Relaxed structures from a DFT study of RuCp2 adsorbed on bare rutile TiO2(110)

They can include metastable forms and reference structures, such as a clean host or a free molecule. Learned potentials proposed many of the starting structures, and made any amorphous part.

A slab (C10H22O78RuTi36), relaxed in r2SCAN+rVV10 with the first 54 atoms held:
147
Lattice="10.9719 0 0 3.3121 10.4601 0 0 0 31" pbc="T T F"
H 0.693 0.504 5
H 3.074 2.247 5
H 5.455 3.991 5
H 7.835 5.734 5
H 10.216 7.477 5
H 12.597 9.221 5
H 6.201 1.511 5.433
O 2.484 1.582 5.391
O 4.865 3.325 5.391
H 8.581 3.255 5.433
H 10.962 4.998 5.433
O 7.245 5.068 5.391
H 2.371 6.741 5.433
O 9.626 6.812 5.391
H 4.751 8.485 5.433
O 12.007 8.555 5.391
H 7.132 10.228 5.433
O 3.415 10.299 5.391
O 6.676 0.872 6.001
O 9.057 2.615 6.001
O 11.438 4.358 6.001
O 2.846 6.102 6.001
O 5.227 7.845 6.001
O 7.608 9.588 6.001
Ti 0 0 7.27
Ti 5.486 0 7.27
O 9.032 0.152 7.27
O 4.321 1.591 7.27
Ti 2.381 1.743 7.27
Ti 7.867 1.743 7.27
O 11.413 1.895 7.27
O 6.701 3.335 7.27
Ti 4.761 3.487 7.27
Ti 10.247 3.487 7.27
O 2.821 3.639 7.27
O 9.082 5.078 7.27
Ti 1.656 5.23 7.27
Ti 7.142 5.23 7.27
O 5.202 5.382 7.27
O 11.463 6.821 7.27
Ti 4.037 6.973 7.27
Ti 9.523 6.973 7.27
O 7.583 7.125 7.27
O 2.871 8.565 7.27
Ti 6.417 8.717 7.27
Ti 11.903 8.717 7.27
O 9.963 8.869 7.27
O 5.252 10.308 7.27
O 6.676 0.872 8.538
O 9.057 2.615 8.538
O 11.438 4.358 8.538
O 2.846 6.102 8.538
O 5.227 7.845 8.538
O 7.608 9.588 8.538
O 2.395 1.724 9.315
O 4.778 3.468 9.306
O 7.164 5.215 9.304
O 9.546 6.959 9.304
O 11.931 8.706 9.306
O 3.341 10.451 9.315
O 8.642 0.693 10.548
Ti 1.229 0.835 10.501
Ti 3.601 2.569 10.475
O 2.433 4.181 10.547
Ti 5.982 4.32 10.459
O 4.812 5.917 10.541
Ti 8.373 6.063 10.464
O 7.197 7.663 10.541
Ti 10.758 7.816 10.459
O 9.581 9.41 10.541
Ti 13.145 9.559 10.476
O 4.74 1.026 10.564
O 11.024 2.437 10.556
O 7.119 2.771 10.561
O 9.501 4.516 10.561
O 11.884 6.26 10.561
O 3.294 8.002 10.564
O 5.673 9.744 10.579
Ti 6.708 0.841 10.681
Ti 9.087 2.581 10.681
Ti 11.47 4.326 10.681
Ti 2.876 6.069 10.681
Ti 5.26 7.809 10.679
Ti 7.642 9.552 10.678
O 4.776 3.481 11.843
O 7.154 5.223 11.84
O 9.539 6.969 11.839
O 11.917 8.71 11.843
O 2.401 1.753 11.859
O 3.31 10.454 11.86
O 6.697 0.849 12.529
O 9.074 2.596 12.524
O 11.461 4.344 12.524
O 2.872 6.082 12.529
O 5.257 7.793 12.52
O 7.658 9.551 12.52
Ti 4.776 3.47 13.636
Ti 7.161 5.21 13.632
Ti 9.548 6.958 13.632
Ti 11.927 8.706 13.636
Ti 2.396 1.72 13.676
Ti 3.341 10.448 13.678
O 5.263 10.307 13.833
O 11.461 1.843 13.937
O 9.073 5.103 13.948
O 9.075 0.093 13.972
O 4.319 1.616 13.963
Ti 7.885 1.728 14.007
O 6.691 3.358 13.954
Ti 10.266 3.476 13.999
O 2.876 3.588 13.973
Ti 1.679 5.216 14.008
O 5.254 5.323 13.976
O 11.455 6.847 13.954
Ti 4.058 6.952 14.007
O 7.637 7.064 13.965
O 2.861 8.582 13.963
Ti 6.449 8.688 13.982
O 10.016 8.81 13.977
Ti 8.825 10.443 14.007
O 6.696 0.856 15.08
O 9.065 2.618 15.066
O 11.444 4.36 15.067
O 2.867 6.087 15.08
O 5.25 7.84 15.065
O 7.617 9.575 15.065
H 3.079 0.575 16.402
H 4.232 9.441 16.389
C 0.907 0.043 16.598
C 2.067 0.898 16.607
C 10.747 0.838 16.977
C 1.637 2.211 16.99
H 9.725 0.501 17.053
H 2.26 3.088 17.079
C 11.202 2.168 17.222
H 10.582 3.006 17.493
Ru 1.224 0.805 18.605
H 4.883 8.614 19.773
H 6.999 10.28 19.82
C 4.861 9.659 20.041
C 2.669 0.081 20.066
C 3.702 10.406 20.419
C 2.205 1.375 20.459
H 13.67 10.02 20.497
H 2.813 2.259 20.573
C 0.797 1.29 20.682
H 11.126 2.098 20.992

A slab (C10H22O78RuTi36), relaxed in r2SCAN+rVV10 with the first 54 atoms held:
147
Lattice="10.9719 0 0 3.3121 10.4601 0 0 0 31" pbc="T T F"
H 0.693 0.504 5
H 3.074 2.247 5
H 5.455 3.991 5
H 7.835 5.734 5
H 10.216 7.477 5
H 12.597 9.221 5
H 6.201 1.511 5.433
O 2.484 1.582 5.391
O 4.865 3.325 5.391
H 8.581 3.255 5.433
H 10.962 4.998 5.433
O 7.245 5.068 5.391
H 2.371 6.741 5.433
O 9.626 6.812 5.391
H 4.751 8.485 5.433
O 12.007 8.555 5.391
H 7.132 10.228 5.433
O 3.415 10.299 5.391
O 6.676 0.872 6.001
O 9.057 2.615 6.001
O 11.438 4.358 6.001
O 2.846 6.102 6.001
O 5.227 7.845 6.001
O 7.608 9.588 6.001
Ti 0 0 7.27
Ti 5.486 0 7.27
O 9.032 0.152 7.27
O 4.321 1.591 7.27
Ti 2.381 1.743 7.27
Ti 7.867 1.743 7.27
O 11.413 1.895 7.27
O 6.701 3.335 7.27
Ti 4.761 3.487 7.27
Ti 10.247 3.487 7.27
O 2.821 3.639 7.27
O 9.082 5.078 7.27
Ti 1.656 5.23 7.27
Ti 7.142 5.23 7.27
O 5.202 5.382 7.27
O 11.463 6.821 7.27
Ti 4.037 6.973 7.27
Ti 9.523 6.973 7.27
O 7.583 7.125 7.27
O 2.871 8.565 7.27
Ti 6.417 8.717 7.27
Ti 11.903 8.717 7.27
O 9.963 8.869 7.27
O 5.252 10.308 7.27
O 6.676 0.872 8.538
O 9.057 2.615 8.538
O 11.438 4.358 8.538
O 2.846 6.102 8.538
O 5.227 7.845 8.538
O 7.608 9.588 8.538
O 2.39 1.727 9.314
O 4.775 3.474 9.305
O 7.159 5.22 9.305
O 9.541 6.965 9.303
O 11.928 8.712 9.307
O 3.336 10.455 9.316
Ti 1.222 0.838 10.501
Ti 3.596 2.576 10.47
Ti 5.983 4.321 10.461
Ti 8.367 6.073 10.464
Ti 10.757 7.817 10.458
Ti 13.14 9.565 10.481
O 8.642 0.696 10.555
O 4.74 1.03 10.558
O 11.022 2.439 10.568
O 7.114 2.774 10.552
O 2.43 4.18 10.552
O 9.498 4.52 10.552
O 4.811 5.923 10.55
O 11.883 6.265 10.552
O 7.194 7.667 10.55
O 3.289 8.001 10.56
O 9.575 9.412 10.551
O 5.671 9.746 10.567
Ti 6.704 0.842 10.682
Ti 9.082 2.59 10.678
Ti 11.463 4.334 10.679
Ti 2.876 6.072 10.681
Ti 5.254 7.817 10.68
Ti 7.636 9.562 10.682
O 4.775 3.479 11.842
O 7.154 5.222 11.84
O 9.539 6.968 11.839
O 11.916 8.708 11.843
O 2.413 1.736 11.855
O 3.323 10.437 11.865
O 6.692 0.861 12.529
O 9.047 2.619 12.519
O 11.447 4.376 12.519
O 2.861 6.084 12.528
O 5.243 7.827 12.523
O 7.63 9.574 12.526
Ti 4.771 3.474 13.636
Ti 7.15 5.224 13.632
Ti 9.538 6.971 13.631
Ti 11.921 8.711 13.636
Ti 0.018 0 13.689
Ti 2.386 1.733 13.666
O 11.442 1.874 13.841
O 5.241 10.338 13.934
O 9.066 0.102 13.966
O 4.312 1.625 13.965
Ti 7.873 1.738 14.005
O 6.684 3.369 13.968
Ti 10.251 3.492 13.981
O 2.866 3.593 13.974
O 9.063 5.114 13.957
Ti 1.67 5.227 14.009
O 5.244 5.33 13.96
O 11.446 6.854 13.968
Ti 4.05 6.962 14.003
O 7.628 7.076 13.957
O 2.851 8.589 13.963
Ti 6.435 8.705 13.999
O 10.008 8.82 13.962
Ti 8.813 10.453 14.01
O 6.69 0.866 15.08
O 9.081 2.606 15.063
O 11.446 4.343 15.066
O 2.858 6.097 15.079
O 5.254 7.816 15.063
O 7.629 9.566 15.071
H 10.163 0.988 16.354
H 1.286 2.663 16.464
C 11.181 0.696 16.573
C 1.329 1.599 16.65
C 3.99 9.847 16.933
C 2.478 0.836 17.039
H 3.402 8.942 16.962
H 3.48 1.213 17.171
C 5.383 9.94 17.22
H 6.027 9.118 17.485
Ru 0.964 0.746 18.609
H 9.39 1.608 19.744
H 11.453 3.336 19.864
C 10.403 1.367 20.028
C 11.496 2.282 20.09
C 10.888 0.073 20.393
H 13.615 9.628 20.444
C 1.686 1.554 20.493
H 2.674 1.965 20.633
C 1.309 0.19 20.684
H 5.274 9.848 20.992

A slab (C10H22O78RuTi36), relaxed in r2SCAN+rVV10 with the first 54 atoms held:
147
Lattice="10.9719 0 0 3.3121 10.4601 0 0 0 31" pbc="T T F"
H 0.693 0.504 5
H 3.074 2.247 5
H 5.455 3.991 5
H 7.835 5.734 5
H 10.216 7.477 5
H 12.597 9.221 5
H 6.201 1.511 5.433
O 2.484 1.582 5.391
O 4.865 3.325 5.391
H 8.581 3.255 5.433
H 10.962 4.998 5.433
O 7.245 5.068 5.391
H 2.371 6.741 5.433
O 9.626 6.812 5.391
H 4.751 8.485 5.433
O 12.007 8.555 5.391
H 7.132 10.228 5.433
O 3.415 10.299 5.391
O 6.676 0.872 6.001
O 9.057 2.615 6.001
O 11.438 4.358 6.001
O 2.846 6.102 6.001
O 5.227 7.845 6.001
O 7.608 9.588 6.001
Ti 0 0 7.27
Ti 5.486 0 7.27
O 9.032 0.152 7.27
O 4.321 1.591 7.27
Ti 2.381 1.743 7.27
Ti 7.867 1.743 7.27
O 11.413 1.895 7.27
O 6.701 3.335 7.27
Ti 4.761 3.487 7.27
Ti 10.247 3.487 7.27
O 2.821 3.639 7.27
O 9.082 5.078 7.27
Ti 1.656 5.23 7.27
Ti 7.142 5.23 7.27
O 5.202 5.382 7.27
O 11.463 6.821 7.27
Ti 4.037 6.973 7.27
Ti 9.523 6.973 7.27
O 7.583 7.125 7.27
O 2.871 8.565 7.27
Ti 6.417 8.717 7.27
Ti 11.903 8.717 7.27
O 9.963 8.869 7.27
O 5.252 10.308 7.27
O 6.676 0.872 8.538
O 9.057 2.615 8.538
O 11.438 4.358 8.538
O 2.846 6.102 8.538
O 5.227 7.845 8.538
O 7.608 9.588 8.538
O 2.404 1.728 9.304
O 4.789 3.475 9.306
O 7.171 5.22 9.316
O 9.538 6.953 9.316
O 11.92 8.697 9.306
O 3.334 10.444 9.304
O 8.642 0.686 10.541
Ti 1.229 0.835 10.464
O 11.027 2.432 10.541
Ti 3.614 2.587 10.46
O 2.439 4.178 10.541
Ti 6.001 4.33 10.476
O 4.812 5.922 10.548
Ti 8.37 6.067 10.501
Ti 10.741 7.801 10.476
O 9.575 9.41 10.548
Ti 13.123 9.55 10.46
O 4.742 1.029 10.561
O 7.123 2.771 10.565
O 9.503 4.513 10.579
O 11.882 6.255 10.565
O 7.194 7.666 10.556
O 3.289 8 10.562
O 5.671 9.745 10.561
Ti 6.705 0.84 10.681
Ti 9.088 2.58 10.678
Ti 11.471 4.324 10.678
Ti 2.877 6.072 10.681
Ti 5.256 7.813 10.681
Ti 7.639 9.558 10.681
O 2.398 1.737 11.84
O 4.776 3.479 11.844
O 11.918 8.709 11.843
O 3.325 10.451 11.84
O 7.14 5.223 11.861
O 9.542 6.981 11.861
O 6.701 0.851 12.529
O 9.086 2.564 12.519
O 11.487 4.32 12.521
O 2.866 6.077 12.529
O 5.245 7.824 12.524
O 7.631 9.573 12.524
Ti 2.406 1.726 13.632
Ti 4.785 3.474 13.637
Ti 11.919 8.698 13.637
Ti 3.331 10.439 13.632
Ti 7.17 5.217 13.678
Ti 9.538 6.949 13.677
O 9.091 5.076 13.838
O 7.63 7.071 13.938
O 5.243 10.332 13.948
O 9.084 0.091 13.975
O 4.314 1.615 13.954
Ti 7.887 1.72 14.006
O 11.467 1.833 13.964
O 6.691 3.351 13.966
Ti 10.279 3.457 13.983
O 2.874 3.578 13.976
Ti 1.683 5.211 14.008
O 5.245 5.322 13.972
O 11.46 6.844 13.964
Ti 4.056 6.955 14.007
O 2.861 8.587 13.953
Ti 6.435 8.704 13.997
O 10.018 8.816 13.974
Ti 8.821 10.444 14.007
O 6.697 0.854 15.079
O 9.082 2.603 15.064
O 11.447 4.344 15.066
O 2.867 6.084 15.08
O 5.233 7.848 15.066
O 7.614 9.588 15.067
H 8.144 4.191 16.404
H 10.256 5.849 16.454
C 8.098 5.252 16.611
C 9.23 6.142 16.635
H 5.921 5.648 17.015
C 6.934 6.016 16.954
C 8.754 7.445 16.999
H 9.348 8.341 17.094
C 7.344 7.361 17.2
H 6.693 8.182 17.45
Ru 8.343 6.039 18.617
H 8.781 3.413 19.814
H 10.813 5.179 19.913
C 8.701 4.457 20.072
C 9.777 5.393 20.126
C 7.497 5.15 20.411
H 6.51 4.718 20.46
C 9.24 6.664 20.498
H 9.801 7.577 20.625
C 7.831 6.513 20.677
H 7.141 7.292 20.963

A slab (C10H22O78RuTi36), relaxed in r2SCAN+rVV10 with the first 54 atoms held:
147
Lattice="10.9719 0 0 3.3121 10.4601 0 0 0 31" pbc="T T F"
H 0.693 0.504 5
H 3.074 2.247 5
H 5.455 3.991 5
H 7.835 5.734 5
H 10.216 7.477 5
H 12.597 9.221 5
H 6.201 1.511 5.433
O 2.484 1.582 5.391
O 4.865 3.325 5.391
H 8.581 3.255 5.433
H 10.962 4.998 5.433
O 7.245 5.068 5.391
H 2.371 6.741 5.433
O 9.626 6.812 5.391
H 4.751 8.485 5.433
O 12.007 8.555 5.391
H 7.132 10.228 5.433
O 3.415 10.299 5.391
O 6.676 0.872 6.001
O 9.057 2.615 6.001
O 11.438 4.358 6.001
O 2.846 6.102 6.001
O 5.227 7.845 6.001
O 7.608 9.588 6.001
Ti 0 0 7.27
Ti 5.486 0 7.27
O 9.032 0.152 7.27
O 4.321 1.591 7.27
Ti 2.381 1.743 7.27
Ti 7.867 1.743 7.27
O 11.413 1.895 7.27
O 6.701 3.335 7.27
Ti 4.761 3.487 7.27
Ti 10.247 3.487 7.27
O 2.821 3.639 7.27
O 9.082 5.078 7.27
Ti 1.656 5.23 7.27
Ti 7.142 5.23 7.27
O 5.202 5.382 7.27
O 11.463 6.821 7.27
Ti 4.037 6.973 7.27
Ti 9.523 6.973 7.27
O 7.583 7.125 7.27
O 2.871 8.565 7.27
Ti 6.417 8.717 7.27
Ti 11.903 8.717 7.27
O 9.963 8.869 7.27
O 5.252 10.308 7.27
O 6.676 0.872 8.538
O 9.057 2.615 8.538
O 11.438 4.358 8.538
O 2.846 6.102 8.538
O 5.227 7.845 8.538
O 7.608 9.588 8.538
O 2.395 1.722 9.315
O 4.779 3.468 9.305
O 7.164 5.214 9.304
O 9.546 6.958 9.304
O 11.932 8.706 9.307
O 3.34 10.449 9.316
O 8.642 0.692 10.548
Ti 1.228 0.831 10.501
Ti 3.601 2.568 10.471
O 2.433 4.18 10.547
Ti 5.985 4.317 10.461
O 4.812 5.917 10.541
Ti 8.375 6.062 10.464
O 7.197 7.662 10.541
Ti 10.759 7.814 10.458
O 9.581 9.409 10.541
Ti 13.146 9.557 10.48
O 4.74 1.026 10.563
O 11.024 2.436 10.555
O 7.119 2.77 10.561
O 9.502 4.516 10.561
O 11.884 6.259 10.562
O 3.294 8.001 10.566
O 5.673 9.743 10.579
Ti 6.708 0.839 10.68
Ti 9.089 2.579 10.68
Ti 11.471 4.325 10.681
Ti 2.877 6.068 10.681
Ti 5.261 7.807 10.678
Ti 7.643 9.551 10.679
O 4.776 3.479 11.843
O 7.155 5.221 11.84
O 9.539 6.968 11.839
O 11.916 8.709 11.843
O 2.401 1.752 11.857
O 3.312 10.453 11.864
O 6.696 0.849 12.528
O 9.075 2.594 12.523
O 11.461 4.342 12.525
O 2.872 6.079 12.529
O 5.258 7.794 12.52
O 7.657 9.551 12.52
Ti 4.776 3.469 13.636
Ti 7.162 5.209 13.632
Ti 9.547 6.958 13.631
Ti 11.926 8.704 13.637
Ti 2.396 1.72 13.668
Ti 3.341 10.446 13.687
O 5.265 10.309 13.838
O 11.462 1.841 13.94
O 9.073 5.102 13.948
O 9.075 0.092 13.972
O 4.316 1.614 13.966
Ti 7.884 1.726 14.004
O 6.69 3.356 13.952
Ti 10.265 3.474 13.998
O 2.875 3.586 13.973
Ti 1.677 5.213 14.01
O 5.254 5.321 13.976
O 11.455 6.845 13.954
Ti 4.057 6.949 14.006
O 7.636 7.062 13.965
O 2.859 8.579 13.96
Ti 6.447 8.686 13.983
O 10.015 8.808 13.976
Ti 8.823 10.442 14.009
O 6.697 0.854 15.079
O 9.06 2.62 15.063
O 11.445 4.355 15.07
O 2.867 6.086 15.08
O 5.248 7.838 15.065
O 7.619 9.57 15.066
H 4.054 9.365 16.384
H 2.975 0.392 16.466
C 4.087 10.426 16.592
C 1.975 0.758 16.652
C 10.643 0.815 16.944
H 9.603 0.53 16.983
C 1.6 2.091 17.024
H 2.265 2.933 17.142
C 11.157 2.118 17.211
H 10.572 2.986 17.466
Ru 1.059 0.701 18.618
H 4.417 8.493 19.8
H 6.693 9.931 19.891
C 4.497 9.536 20.064
C 5.703 10.298 20.111
C 3.414 10.399 20.416
C 2.053 1.174 20.492
H 13.345 10.12 20.473
H 2.746 1.992 20.616
C 0.639 1.236 20.683
H 11.048 2.107 20.977
